Relaxed point defects in GeO2 (P-31m)

Each is one defect in a periodic cell, named by the atoms that it adds and removes. Nearby atoms may have rearranged, and its site needn't be the most stable one. Unless it was free, the lattice is the bulk crystal's, which may come from another functional.

One O vacancy (Ge24O47, charge +2), loosely relaxed in r2SCAN:
71
Lattice="9.5354 0 0 4.7677 8.2579 0 2.3838 -4.1289 8.3473" pbc="T T T"
Ge 4.767 0 0.003
O 8.736 1.352 1.022
O 6.374 2.738 1.049
O 11.141 5.517 1.046
O 13.505 6.902 1.022
O 6.367 -0.003 1.063
O 3.947 1.389 1.1
O 11.157 2.673 1.07
O 4.007 4.137 1.05
O 8.774 4.117 1.051
O 6.39 5.577 1.074
O 8.716 6.863 1.101
Ge 9.549 2.727 2.038
Ge 4.778 5.526 2.045
Ge 7.155 1.367 2.093
Ge 4.826 2.791 2.079
Ge 9.595 5.466 2.073
Ge 11.929 6.892 2.091
Ge 2.494 1.509 2.262
Ge 7.26 6.737 2.264
O 10.366 -1.304 2.997
O 10.368 1.308 3.001
O 5.58 -1.405 3.119
O 3.134 -0.008 3.113
O 7.945 0.006 3.111
O 5.576 1.397 3.118
O 7.99 2.708 3.101
O 10.351 4.091 3.095
O 5.59 4.165 3.097
O 12.749 5.549 3.097
O 12.804 2.818 3.177
O 8.047 5.436 3.185
Ge 4.815 -0.016 4.201
Ge 9.516 0.016 4.199
Ge 7.164 4.08 4.198
Ge 11.905 4.175 4.198
O 3.955 -1.399 5.244
O 8.706 -1.375 5.211
O 6.383 -0.001 5.243
O 11.12 -0.001 5.224
O 3.934 1.36 5.21
O 8.726 1.409 5.244
O 6.341 2.734 5.244
O 11.098 2.738 5.234
O 13.502 4.141 5.208
O 6.342 5.522 5.218
O 8.757 4.115 5.261
O 11.096 5.516 5.262
Ge 9.495 -2.729 6.203
Ge 14.247 2.728 6.201
Ge 4.749 -2.76 6.282
Ge 7.133 -1.369 6.286
Ge 11.903 -1.378 6.258
Ge 7.142 1.379 6.277
Ge 11.892 1.364 6.269
Ge 9.534 2.758 6.283
O 14.945 4.127 7.224
O 3.151 -2.773 7.319
O 7.933 -2.731 7.286
O 5.554 -1.394 7.298
O 10.322 -1.403 7.268
O 7.93 0.013 7.297
O 12.686 -0.014 7.291
O 5.549 1.403 7.267
O 10.326 1.392 7.299
O 12.692 2.732 7.276
O 7.928 2.77 7.329
O 10.243 4.129 7.386
Ge 16.447 4.127 8.169
Ge 4.776 0 8.327
Ge 9.549 -0.002 8.332

One O vacancy (Ge24O47, charge +1, atomic moments summing to 0.7 μB), loosely relaxed in r2SCAN:
71
Lattice="9.5354 0 0 4.7677 8.2579 0 2.3838 -4.1289 8.3473" pbc="T T T"
Ge 4.779 -0.002 0.002
O 8.732 1.369 1.039
O 13.502 6.887 1.039
O 6.378 -0.003 1.065
O 3.974 1.38 1.076
O 6.36 2.738 1.056
O 11.14 2.691 1.059
O 4.001 4.133 1.056
O 8.767 4.122 1.056
O 11.131 5.515 1.056
O 6.372 5.561 1.061
O 8.744 6.872 1.076
Ge 7.151 1.374 2.096
Ge 9.551 2.736 2.056
Ge 4.793 2.77 2.088
Ge 4.783 5.518 2.061
Ge 9.562 5.487 2.083
Ge 11.924 6.884 2.096
Ge 2.446 1.39 2.163
Ge 7.213 6.861 2.163
O 10.343 -1.328 3.046
O 10.345 1.331 3.05
O 5.584 -1.407 3.124
O 7.934 0.004 3.114
O 5.579 1.398 3.122
O 7.978 2.729 3.105
O 12.747 2.752 3.129
O 5.568 4.149 3.103
O 10.33 4.107 3.102
O 7.986 5.503 3.133
O 12.742 5.529 3.104
O 3.192 -0.007 3.17
Ge 4.807 -0.013 4.201
Ge 9.518 0.01 4.192
Ge 7.162 4.113 4.175
Ge 11.913 4.142 4.176
O 8.712 -1.382 5.218
O 6.383 -0.003 5.245
O 11.127 0 5.234
O 3.95 1.375 5.23
O 8.726 1.404 5.242
O 6.35 2.742 5.242
O 11.103 2.739 5.237
O 8.755 4.123 5.247
O 13.512 4.131 5.21
O 6.344 5.524 5.222
O 3.964 -1.404 5.255
O 11.108 5.503 5.259
Ge 9.508 -2.736 6.215
Ge 14.27 2.736 6.219
Ge 4.757 -2.761 6.279
Ge 7.14 -1.377 6.28
Ge 11.91 -1.375 6.261
Ge 7.145 1.379 6.273
Ge 11.905 1.369 6.267
Ge 9.533 2.758 6.275
O 14.992 4.13 7.243
O 3.162 -2.764 7.309
O 7.947 -2.737 7.283
O 5.563 -1.394 7.298
O 10.326 -1.399 7.274
O 7.931 0.007 7.292
O 12.69 -0.007 7.293
O 5.559 1.4 7.278
O 10.331 1.393 7.294
O 12.706 2.74 7.277
O 7.938 2.76 7.315
O 10.254 4.127 7.366
Ge 16.511 4.128 8.224
Ge 4.771 -0.002 8.343
Ge 9.542 0 8.343

One Ge vacancy (Ge23O48, charge -4), loosely relaxed in r2SCAN:
71
Lattice="9.5354 0 0 4.7677 8.2579 0 2.3838 -4.1289 8.3473" pbc="T T T"
Ge 9.514 0.007 0.043
Ge 7.179 4.147 0.043
Ge 11.926 4.1 0.049
Ge 4.767 0 0.07
O 8.78 1.327 0.971
O 11.149 2.805 0.973
O 8.69 4.117 0.967
O 1.607 0.006 1.059
O 6.38 0.035 1.063
O 3.936 1.377 1.061
O 6.36 2.738 1.059
O 4.032 4.117 1.064
O 11.114 5.514 1.061
O 6.342 5.556 1.063
O 8.764 6.841 1.064
O 13.475 6.838 1.061
Ge 2.131 1.523 2.087
Ge 7.41 1.524 2.085
Ge 4.771 2.681 2.086
Ge 9.537 5.21 2.083
Ge 4.77 5.505 2.085
Ge 7.216 6.917 2.085
Ge 11.86 6.918 2.085
O 5.546 -1.411 3.11
O 10.368 -1.418 3.108
O 3.158 0.038 3.106
O 7.937 0.008 3.111
O 5.606 1.376 3.107
O 12.718 2.737 3.109
O 5.51 4.119 3.11
O 7.962 5.516 3.111
O 12.734 5.559 3.106
O 10.297 1.335 3.203
O 7.925 2.809 3.2
O 10.388 4.121 3.197
Ge 4.769 -0.003 4.1
Ge 9.567 0.012 4.127
Ge 7.148 4.104 4.128
Ge 11.899 4.146 4.122
O 3.972 -1.386 5.235
O 8.747 -1.386 5.223
O 6.383 0.006 5.233
O 3.963 1.39 5.227
O 13.507 4.131 5.224
O 6.358 5.5 5.231
O 11.156 -0.031 5.263
O 8.716 1.383 5.257
O 6.318 2.729 5.26
O 11.138 2.741 5.254
O 8.761 4.147 5.253
O 11.144 5.542 5.257
Ge 9.535 2.765 6.224
Ge 9.539 -2.764 6.253
Ge 4.788 -2.742 6.259
Ge 7.174 -1.365 6.259
Ge 11.931 -1.385 6.294
Ge 7.146 1.383 6.264
Ge 11.91 1.369 6.259
Ge 14.282 2.739 6.259
O 3.206 -2.747 7.266
O 7.965 -2.735 7.285
O 5.605 -1.381 7.261
O 10.325 -1.404 7.26
O 7.943 0.007 7.295
O 12.712 0.015 7.264
O 5.565 1.372 7.293
O 10.32 1.416 7.254
O 12.721 2.734 7.291
O 7.944 2.753 7.286
O 10.323 4.13 7.283
O 15.059 4.105 7.257

One Ge vacancy (Ge23O48, charge -3, atomic moments summing to 0.9 μB), loosely relaxed in r2SCAN:
71
Lattice="9.5354 0 0 4.7677 8.2579 0 2.3838 -4.1289 8.3473" pbc="T T T"
Ge 9.52 -0.006 0.037
Ge 2.398 4.115 0.039
Ge 7.167 4.148 0.036
Ge 4.767 0 0.063
O 8.799 1.331 0.993
O 11.134 2.82 1.002
O 8.683 4.101 0.992
O 1.609 0.008 1.059
O 6.383 0.037 1.065
O 3.93 1.379 1.064
O 6.361 2.735 1.059
O 4.027 4.117 1.064
O 11.112 5.514 1.061
O 6.342 5.553 1.063
O 8.762 6.839 1.064
O 13.477 6.84 1.061
Ge 2.162 1.5 2.091
Ge 7.383 1.508 2.085
Ge 4.772 2.686 2.085
Ge 9.533 5.248 2.079
Ge 4.769 5.505 2.085
Ge 7.209 6.913 2.085
Ge 11.865 6.916 2.085
O 5.544 -1.418 3.107
O 10.366 -1.416 3.108
O 3.154 0.037 3.106
O 7.935 0.009 3.111
O 5.609 1.378 3.106
O 12.716 2.735 3.11
O 5.512 4.12 3.109
O 7.964 5.516 3.112
O 12.731 5.555 3.107
O 10.279 1.338 3.178
O 7.936 2.823 3.177
O 10.394 4.1 3.168
Ge 4.769 -0.003 4.108
Ge 9.561 0.001 4.135
Ge 7.14 4.116 4.133
Ge 11.915 4.145 4.131
O 3.971 -1.383 5.238
O 8.747 -1.388 5.228
O 6.381 0.002 5.233
O 3.964 1.387 5.232
O 8.716 1.391 5.244
O 11.132 2.732 5.239
O 8.77 4.149 5.239
O 13.514 4.131 5.227
O 6.359 5.503 5.236
O 11.139 5.536 5.248
O 11.15 -0.026 5.259
O 6.326 2.733 5.253
Ge 9.536 2.763 6.227
Ge 9.54 -2.762 6.26
Ge 4.788 -2.742 6.259
Ge 7.171 -1.367 6.259
Ge 11.93 -1.383 6.29
Ge 7.147 1.382 6.258
Ge 11.911 1.37 6.259
Ge 14.287 2.742 6.259
O 3.212 -2.74 7.279
O 7.962 -2.735 7.285
O 5.597 -1.382 7.269
O 10.332 -1.408 7.274
O 7.941 0.008 7.29
O 12.701 0.014 7.279
O 5.568 1.377 7.291
O 10.322 1.409 7.259
O 12.72 2.737 7.286
O 7.947 2.753 7.282
O 10.324 4.128 7.279
O 15.067 4.109 7.265

One interstitial O atom (Ge24O49, charge -2), loosely relaxed in r2SCAN:
73
Lattice="9.5354 0 0 4.7677 8.2579 0 2.3838 -4.1289 8.3473" pbc="T T T"
Ge 2.421 4.131 0.04
Ge 7.179 4.136 0.031
Ge 4.623 0.009 0.098
O 2.783 0.041 0.647
O 8.628 1.46 1.025
O 6.351 5.549 1.049
O 13.369 6.783 1.012
O 6.318 0.005 1.092
O 4.155 1.63 1.112
O 11.13 2.713 1.055
O 6.383 2.821 1.114
O 8.782 4.076 1.091
O 4.022 4.189 1.088
O 11.133 5.447 1.113
O 8.887 6.644 1.089
O 0.891 -0.056 1.469
Ge 7.197 6.957 1.934
Ge 2.461 1.338 1.964
Ge 7.125 1.387 2.09
Ge 9.539 2.683 2.099
Ge 4.767 5.592 2.097
Ge 11.883 6.869 2.094
Ge 4.807 2.859 2.184
Ge 9.549 5.418 2.177
O 5.576 -1.392 3.15
O 3.208 0.008 3.104
O 7.952 -0.004 3.089
O 7.951 2.73 3.148
O 12.73 2.767 3.122
O 7.935 5.519 3.115
O 12.726 5.529 3.144
O 10.4 -1.478 3.238
O 5.608 1.427 3.182
O 10.394 1.451 3.187
O 10.326 4.075 3.153
O 5.557 4.201 3.164
Ge 9.587 -0.011 4.124
Ge 4.781 0.013 4.172
Ge 11.943 4.114 4.188
Ge 7.162 4.158 4.171
O 3.968 -1.384 5.234
O 8.752 -1.371 5.247
O 6.391 0.009 5.244
O 3.984 1.384 5.247
O 8.74 1.372 5.222
O 11.158 2.661 5.18
O 8.744 4.134 5.195
O 11.139 5.594 5.153
O 11.172 -0.008 5.256
O 6.352 2.761 5.267
O 13.535 4.13 5.255
O 6.365 5.499 5.304
Ge 4.784 -2.748 6.21
Ge 9.554 2.741 6.186
Ge 9.524 -2.737 6.276
Ge 7.169 -1.372 6.271
Ge 11.934 -1.379 6.286
Ge 7.168 1.383 6.266
Ge 11.937 1.373 6.287
Ge 14.295 2.749 6.284
O 10.501 4.124 6.918
O 3.221 -2.752 7.293
O 7.957 -2.723 7.295
O 5.576 -1.395 7.286
O 10.343 -1.375 7.292
O 7.942 0.012 7.297
O 12.72 -0.007 7.306
O 5.578 1.375 7.277
O 10.337 1.395 7.285
O 12.732 2.727 7.305
O 7.985 2.754 7.27
O 15.052 4.132 7.313
Ge 16.622 4.123 8.342

One interstitial O atom (Ge24O49, charge -1, atomic moments summing to 0.9 μB), loosely relaxed in r2SCAN:
73
Lattice="9.5354 0 0 4.7677 8.2579 0 2.3838 -4.1289 8.3473" pbc="T T T"
Ge 4.799 0.012 0.046
Ge 2.418 4.143 0.041
Ge 7.183 4.145 0.018
O 2.238 0.12 0.983
O 8.649 1.558 0.987
O 13.231 6.562 1
O 6.391 -0.002 1.084
O 4.122 1.456 1.098
O 11.173 2.749 1.082
O 6.394 2.784 1.071
O 4.028 4.103 1.081
O 8.77 4.14 1.067
O 6.379 5.548 1.063
O 11.077 5.461 1.09
O 8.827 6.836 1.083
O 9.982 -0.375 1.339
Ge 2.51 1.424 2.148
Ge 7.193 1.386 2.08
Ge 9.565 2.737 2.062
Ge 4.855 2.792 2.114
Ge 4.767 5.548 2.066
Ge 9.541 5.478 2.115
Ge 11.895 6.84 2.128
Ge 7.194 6.931 2.067
O 7.984 -0.009 3.078
O 5.646 1.411 3.148
O 10.4 1.393 3.092
O 7.988 2.754 3.135
O 10.325 4.104 3.139
O 5.585 4.163 3.125
O 7.979 5.533 3.124
O 10.416 -1.462 3.226
O 5.59 -1.407 3.152
O 3.26 0.01 3.186
O 12.798 2.764 3.153
O 12.724 5.486 3.17
Ge 9.579 0 4.131
Ge 4.817 0.007 4.188
Ge 7.186 4.144 4.158
Ge 11.94 4.137 4.187
O 8.745 -1.368 5.225
O 6.42 -0.002 5.227
O 11.173 0.024 5.232
O 3.986 1.393 5.237
O 8.771 1.389 5.215
O 11.15 2.73 5.224
O 6.368 2.756 5.243
O 8.788 4.15 5.244
O 13.551 4.133 5.243
O 11.151 5.537 5.24
O 4.006 -1.389 5.256
O 6.392 5.507 5.272
Ge 9.539 -2.718 6.221
Ge 11.949 -1.344 6.241
Ge 7.187 1.383 6.241
Ge 14.311 2.738 6.241
Ge 9.565 2.755 6.24
Ge 4.818 -2.741 6.265
Ge 7.182 -1.366 6.282
Ge 11.946 1.386 6.28
O 10.356 -1.361 7.245
O 5.585 1.361 7.234
O 7.972 2.756 7.242
O 10.402 4.128 7.222
O 3.226 -2.699 7.285
O 7.995 -2.723 7.288
O 5.604 -1.387 7.302
O 7.959 0.02 7.287
O 12.722 0.005 7.291
O 10.361 1.408 7.29
O 12.757 2.742 7.293
O 15.04 4.142 7.268
Ge 16.61 4.218 8.142

One interstitial Ge atom (Ge25O48, charge +4), loosely relaxed in r2SCAN:
73
Lattice="9.5354 0 0 4.7677 8.2579 0 2.3838 -4.1289 8.3473" pbc="T T T"
Ge 9.706 8.163 0.002
O 6.339 2.727 1.029
O 3.961 4.135 1.045
O 8.781 4.123 1.039
O 8.741 6.891 1.047
O 6.422 -0.016 1.079
O 1.604 0.099 1.093
O 3.897 1.339 1.068
O 8.755 1.37 1.051
O 11.196 2.684 1.102
O 6.353 5.545 1.051
O 11.107 5.57 1.073
O 13.47 6.843 1.078
Ge 4.78 2.78 2.032
Ge 7.154 1.38 2.079
Ge 9.495 2.758 2.085
Ge 4.781 5.523 2.085
Ge 9.533 5.498 2.069
Ge 7.175 6.856 2.089
Ge 11.921 6.883 2.165
Ge 2.353 1.374 2.631
O 5.552 -1.392 3.129
O 10.352 -1.347 3.085
O 7.912 0.011 3.141
O 5.539 1.397 3.055
O 7.928 2.733 3.083
O 5.524 4.136 3.087
O 10.359 4.113 3.072
O 7.966 5.501 3.11
O 12.749 5.521 3.113
O 3.196 -0.064 3.172
O 10.237 1.424 3.22
O 12.789 2.785 3.18
Ge 7.084 4.101 4.116
Ge 4.845 0.048 4.171
Ge 9.476 -0.04 4.226
Ge 11.971 4.161 4.172
O 8.733 4.027 5.122
O 3.924 -1.324 5.17
O 11.128 0.023 5.234
O 3.953 1.38 5.214
O 6.347 2.722 5.202
O 13.537 4.156 5.231
O 11.186 5.558 5.165
O 8.725 -1.408 5.257
O 6.361 -0.027 5.287
O 8.713 1.375 5.259
O 11.123 2.789 5.272
O 6.391 5.514 5.258
Ge 4.745 -2.775 5.708
Ge 14.303 2.758 6.179
Ge 9.555 -2.745 6.259
Ge 7.178 -1.376 6.312
Ge 11.906 -1.339 6.254
Ge 7.154 1.38 6.262
Ge 11.91 1.381 6.273
Ge 9.518 2.719 6.258
O 3.272 -2.784 7.246
O 10.306 4.228 7.243
O 7.943 -2.762 7.299
O 5.49 -1.417 7.277
O 10.361 -1.395 7.294
O 7.913 0.002 7.314
O 12.721 -0.001 7.297
O 5.58 1.446 7.264
O 10.343 1.418 7.304
O 12.76 2.709 7.27
O 7.946 2.772 7.291
O 15.044 4.119 7.266
Ge 4.768 -2.75 8.344
Ge 9.539 0.005 8.345
Ge 14.306 0.2 8.34
Ge 16.522 4.035 8.346

One interstitial Ge atom (Ge25O48, charge +2), loosely relaxed in r2SCAN:
73
Lattice="9.5354 0 0 4.7677 8.2579 0 2.3838 -4.1289 8.3473" pbc="T T T"
Ge 7.133 4.13 0.008
Ge 11.9 4.129 0.009
Ge 3.668 0.006 0.356
O 1.787 0.005 1.08
O 8.743 1.375 1.064
O 6.335 2.709 1.091
O 11.089 2.75 1.095
O 3.964 4.128 1.068
O 8.734 4.134 1.06
O 6.318 5.504 1.097
O 11.104 5.558 1.09
O 13.507 6.884 1.07
O 6.563 -0.003 1.227
O 3.767 1.584 1.184
O 8.535 6.679 1.172
Ge 9.513 2.771 2.033
Ge 4.742 5.493 2.042
Ge 4.769 2.79 2.14
Ge 9.537 5.472 2.131
Ge 7.184 1.408 2.193
Ge 11.959 6.854 2.204
Ge 2.322 1.467 2.305
Ge 7.085 6.795 2.292
O 5.546 -1.39 3.12
O 10.268 -1.389 3.135
O 3.165 -0.007 3.129
O 5.548 1.39 3.111
O 10.268 1.401 3.145
O 7.977 2.751 3.124
O 5.532 4.147 3.145
O 10.301 4.116 3.13
O 12.738 5.504 3.141
O 7.943 0.012 3.175
O 12.717 2.805 3.209
O 7.954 5.467 3.191
Ge 4.767 -0.013 4.166
Ge 9.497 0.017 4.197
Ge 7.146 4.112 4.161
Ge 11.884 4.148 4.195
O 3.91 -1.369 5.218
O 8.694 -1.337 5.174
O 6.347 0.014 5.232
O 11.115 -0.013 5.214
O 3.934 1.33 5.157
O 8.67 1.378 5.234
O 6.38 2.728 5.213
O 11.102 2.739 5.244
O 8.701 4.118 5.181
O 13.49 4.14 5.236
O 6.379 5.523 5.224
O 11.102 5.526 5.234
Ge 4.686 -2.724 6.149
Ge 9.566 -2.664 6.075
Ge 14.33 2.667 6.061
Ge 7.109 -1.344 6.232
Ge 11.878 1.344 6.222
Ge 9.463 2.725 6.159
Ge 11.905 -1.357 6.315
Ge 7.135 1.358 6.326
O 10.097 4.135 7.113
O 8.114 -2.559 7.191
O 12.883 2.558 7.178
O 3.14 -2.75 7.288
O 5.541 -1.429 7.269
O 10.33 -1.371 7.265
O 7.914 -0.005 7.301
O 12.684 0.007 7.292
O 5.559 1.381 7.267
O 10.311 1.425 7.267
O 7.904 2.756 7.294
O 14.889 4.128 7.282
Ge 12.919 4.125 8.022
Ge 16.636 4.13 8.331

One interstitial Ge atom (Ge25O48, charge +3, atomic moments summing to 0.8 μB), loosely relaxed in r2SCAN:
73
Lattice="9.5354 0 0 4.7677 8.2579 0 2.3838 -4.1289 8.3473" pbc="T T T"
Ge 9.508 0.001 0.002
Ge 7.132 4.13 0.006
Ge 11.899 4.13 0.006
Ge 3.564 0.006 0.372
O 1.776 0.002 1.069
O 8.722 1.365 1.059
O 6.343 2.709 1.094
O 11.1 2.735 1.095
O 3.97 4.126 1.063
O 8.738 4.136 1.056
O 6.329 5.517 1.098
O 11.112 5.558 1.091
O 8.577 6.706 1.148
O 13.49 6.894 1.066
O 3.809 1.557 1.159
O 6.44 -0.002 1.278
Ge 9.512 2.763 2.026
Ge 4.742 5.499 2.037
Ge 4.786 2.803 2.14
Ge 9.553 5.46 2.131
Ge 7.176 1.415 2.213
Ge 11.952 6.847 2.219
Ge 2.33 1.482 2.319
Ge 7.09 6.782 2.306
O 5.543 -1.405 3.135
O 10.265 -1.384 3.129
O 3.166 -0.005 3.112
O 5.544 1.411 3.136
O 10.265 1.388 3.128
O 7.983 2.755 3.13
O 10.309 4.104 3.126
O 5.539 4.159 3.147
O 12.744 5.499 3.142
O 7.93 0.01 3.168
O 12.737 2.805 3.199
O 7.973 5.469 3.185
Ge 4.767 -0.015 4.168
Ge 9.495 0.018 4.196
Ge 7.15 4.113 4.164
Ge 11.881 4.148 4.191
O 3.902 -1.367 5.217
O 8.674 -1.338 5.176
O 6.338 0.028 5.234
O 11.107 -0.026 5.213
O 3.911 1.327 5.161
O 8.663 1.377 5.228
O 6.381 2.743 5.231
O 11.103 2.72 5.222
O 8.717 4.122 5.191
O 13.479 4.137 5.25
O 6.381 5.515 5.231
O 11.104 5.539 5.222
Ge 14.316 2.651 6.044
Ge 4.695 -2.715 6.138
Ge 9.557 -2.651 6.057
Ge 9.471 2.717 6.144
Ge 7.093 -1.328 6.229
Ge 11.861 1.329 6.219
Ge 11.906 -1.367 6.322
Ge 7.136 1.368 6.333
O 10.213 4.133 7.076
O 8.07 -2.572 7.213
O 12.839 2.573 7.202
O 3.158 -2.764 7.293
O 5.534 -1.427 7.269
O 10.319 -1.385 7.262
O 7.91 -0.004 7.303
O 12.677 0.006 7.296
O 5.548 1.396 7.265
O 10.304 1.424 7.266
O 7.925 2.767 7.3
O 14.871 4.129 7.291
Ge 13.067 4.126 7.989

O in place of one Ge atom (Ge23O49, charge +2, atomic moments summing to 3.4 μB), loosely relaxed in r2SCAN:
72
Lattice="9.5354 0 0 4.7677 8.2579 0 2.3838 -4.1289 8.3473" pbc="T T T"
O 9.623 0.169 0.776
O 6.436 -0.001 0.984
O 1.548 0.126 1.01
O 8.879 1.403 1.011
O 11.111 2.736 1.038
O 3.999 4.093 1.045
O 11.087 5.495 1.049
O 6.315 5.569 0.988
O 13.388 6.664 1.024
O 8.681 6.879 1.042
O 3.958 1.372 1.056
O 6.398 2.707 1.051
O 8.752 4.105 1.064
Ge 4.788 2.737 2.044
Ge 9.512 5.516 2.049
Ge 2.414 1.433 2.145
Ge 7.141 1.351 2.118
Ge 4.741 5.464 2.099
Ge 11.9 6.835 2.091
Ge 7.136 6.861 2.114
Ge 9.572 2.809 2.159
O 7.965 -0.019 3.042
O 5.55 -1.369 3.06
O 10.315 -1.381 3.068
O 3.134 0.001 3.092
O 5.577 1.389 3.111
O 10.343 1.395 3.099
O 7.965 2.712 3.121
O 12.749 2.759 3.112
O 5.573 4.114 3.087
O 10.297 4.165 3.149
O 7.934 5.499 3.099
O 12.705 5.488 3.139
Ge 4.766 -0.007 4.164
Ge 9.53 0.001 4.175
Ge 7.145 4.118 4.167
Ge 11.94 4.136 4.186
O 3.976 -1.378 5.17
O 8.737 -1.392 5.211
O 6.392 -0.005 5.196
O 11.139 0.003 5.2
O 3.964 1.386 5.208
O 8.74 1.372 5.201
O 11.12 2.734 5.212
O 13.525 4.121 5.212
O 11.123 5.53 5.21
O 6.377 2.78 5.318
O 8.7 4.122 5.305
O 6.368 5.473 5.288
Ge 4.807 -2.728 6.218
Ge 9.505 -2.745 6.247
Ge 7.155 -1.375 6.243
Ge 11.924 -1.338 6.212
Ge 7.158 1.333 6.248
Ge 11.923 1.372 6.241
Ge 9.568 2.725 6.245
Ge 14.269 2.732 6.253
O 3.24 -2.654 7.232
O 7.936 -2.736 7.273
O 5.574 -1.38 7.265
O 10.352 -1.404 7.271
O 7.942 -0.022 7.278
O 12.701 0.002 7.263
O 5.566 1.373 7.266
O 10.354 1.369 7.27
O 8.003 2.653 7.296
O 12.702 2.731 7.281
O 10.302 4.13 7.27
O 14.993 4.123 7.3
Ge 4.77 0 8.326
Ge 9.557 -0.021 8.314
Ge 11.896 4.132 8.314

O in place of one Ge atom (Ge23O49, charge -2), loosely relaxed in r2SCAN:
72
Lattice="9.5354 0 0 4.7677 8.2579 0 2.3838 -4.1289 8.3473" pbc="T T T"
Ge 4.779 -0.016 0.04
Ge 2.414 4.151 0.009
Ge 7.174 4.165 0.044
O 11.276 2.807 0.905
O 1.607 0.019 1.03
O 4.002 1.401 1.033
O 8.678 4.107 0.987
O 4.047 4.168 1.043
O 6.389 0.066 1.097
O 8.744 1.266 1.116
O 6.343 2.745 1.072
O 11.108 5.53 1.05
O 6.337 5.579 1.061
O 8.761 6.856 1.06
O 13.486 6.883 1.051
Ge 2.36 1.502 1.935
O 9.525 2.028 2.082
Ge 4.767 2.78 2.084
Ge 9.529 5.228 2.083
Ge 4.763 5.546 2.079
Ge 7.211 6.91 2.083
Ge 11.849 6.909 2.082
Ge 7.165 1.499 2.232
O 10.319 1.273 3.043
O 5.527 -1.399 3.108
O 10.348 -1.375 3.109
O 7.928 0.016 3.127
O 3.128 0.068 3.076
O 5.521 1.401 3.137
O 12.723 2.746 3.093
O 5.481 4.176 3.124
O 7.95 5.531 3.117
O 12.726 5.579 3.098
O 10.381 4.102 3.171
O 7.775 2.807 3.267
Ge 4.734 -0.019 4.13
Ge 11.89 4.158 4.114
Ge 9.494 -0.074 4.209
Ge 7.108 4.158 4.16
O 3.939 -1.389 5.233
O 8.727 -1.423 5.243
O 6.376 0.001 5.215
O 11.114 -0.015 5.222
O 3.947 1.381 5.231
O 8.728 1.374 5.211
O 11.125 2.709 5.2
O 13.508 4.128 5.241
O 6.334 5.519 5.25
O 11.136 5.532 5.244
O 6.301 2.752 5.297
O 8.747 4.152 5.255
Ge 7.142 1.367 6.228
Ge 9.549 2.763 6.197
Ge 9.531 -2.776 6.288
Ge 4.781 -2.744 6.251
Ge 7.156 -1.38 6.267
Ge 11.913 -1.375 6.297
Ge 11.902 1.372 6.254
Ge 14.276 2.738 6.262
O 5.598 -1.378 7.232
O 10.318 1.415 7.242
O 3.183 -2.754 7.285
O 7.963 -2.746 7.297
O 10.331 -1.417 7.293
O 7.949 0.005 7.27
O 12.689 0.019 7.258
O 5.571 1.383 7.287
O 7.971 2.709 7.258
O 12.719 2.739 7.289
O 10.326 4.126 7.268
O 15.079 4.122 7.32
Ge 7.198 4.052 8.294

O in place of one Ge atom (Ge23O49, charge -4), loosely relaxed in r2SCAN:
72
Lattice="9.5354 0 0 4.7677 8.2579 0 2.3838 -4.1289 8.3473" pbc="T T T"
Ge 4.764 -0.006 0.083
Ge 11.942 4.123 0.052
Ge 7.173 4.169 0.052
O 8.491 1.095 0.461
O 11.182 2.818 0.974
O 8.684 4.215 0.953
O 1.574 0.022 1.087
O 6.331 0.041 1.089
O 3.928 1.389 1.074
O 6.375 2.754 1.117
O 4.043 4.132 1.064
O 11.12 5.523 1.066
O 6.333 5.577 1.071
O 13.496 6.817 1.052
O 8.751 6.857 1.069
O 8.963 1.833 1.598
Ge 2.141 1.543 2.105
Ge 4.756 2.706 2.076
Ge 9.54 5.242 2.108
Ge 4.765 5.513 2.105
Ge 7.218 6.927 2.097
Ge 11.863 6.944 2.051
Ge 7.333 1.618 2.328
O 5.553 -1.414 3.115
O 10.37 -1.41 3.121
O 3.178 0.042 3.1
O 7.947 0.01 3.105
O 5.594 1.399 3.136
O 12.73 2.759 3.112
O 5.496 4.146 3.131
O 7.957 5.558 3.137
O 12.724 5.582 3.1
O 10.387 4.124 3.201
O 10.436 1.329 3.351
O 7.904 2.925 3.358
Ge 4.753 -0.035 4.115
Ge 11.907 4.171 4.117
Ge 9.594 -0.004 4.153
Ge 7.108 4.206 4.201
O 8.753 -1.396 5.226
O 6.39 -0.007 5.213
O 3.948 1.369 5.214
O 8.723 1.368 5.241
O 13.488 4.145 5.215
O 3.984 -1.378 5.254
O 11.187 -0.048 5.285
O 6.307 2.711 5.254
O 11.168 2.77 5.267
O 8.774 4.182 5.289
O 6.352 5.538 5.267
O 11.157 5.548 5.265
Ge 7.136 1.365 6.229
Ge 14.255 2.718 6.215
Ge 9.565 2.771 6.172
Ge 9.533 -2.775 6.295
Ge 4.82 -2.728 6.28
Ge 7.191 -1.366 6.263
Ge 11.947 -1.376 6.344
Ge 11.906 1.364 6.272
O 10.299 -1.342 7.241
O 10.313 1.432 7.236
O 7.986 2.699 7.25
O 15.05 4.035 7.163
O 3.251 -2.742 7.271
O 7.971 -2.726 7.311
O 5.631 -1.367 7.268
O 7.943 0.014 7.293
O 12.728 0.021 7.286
O 5.567 1.36 7.278
O 12.721 2.721 7.29
O 10.328 4.129 7.302
Ge 7.237 3.988 8.294
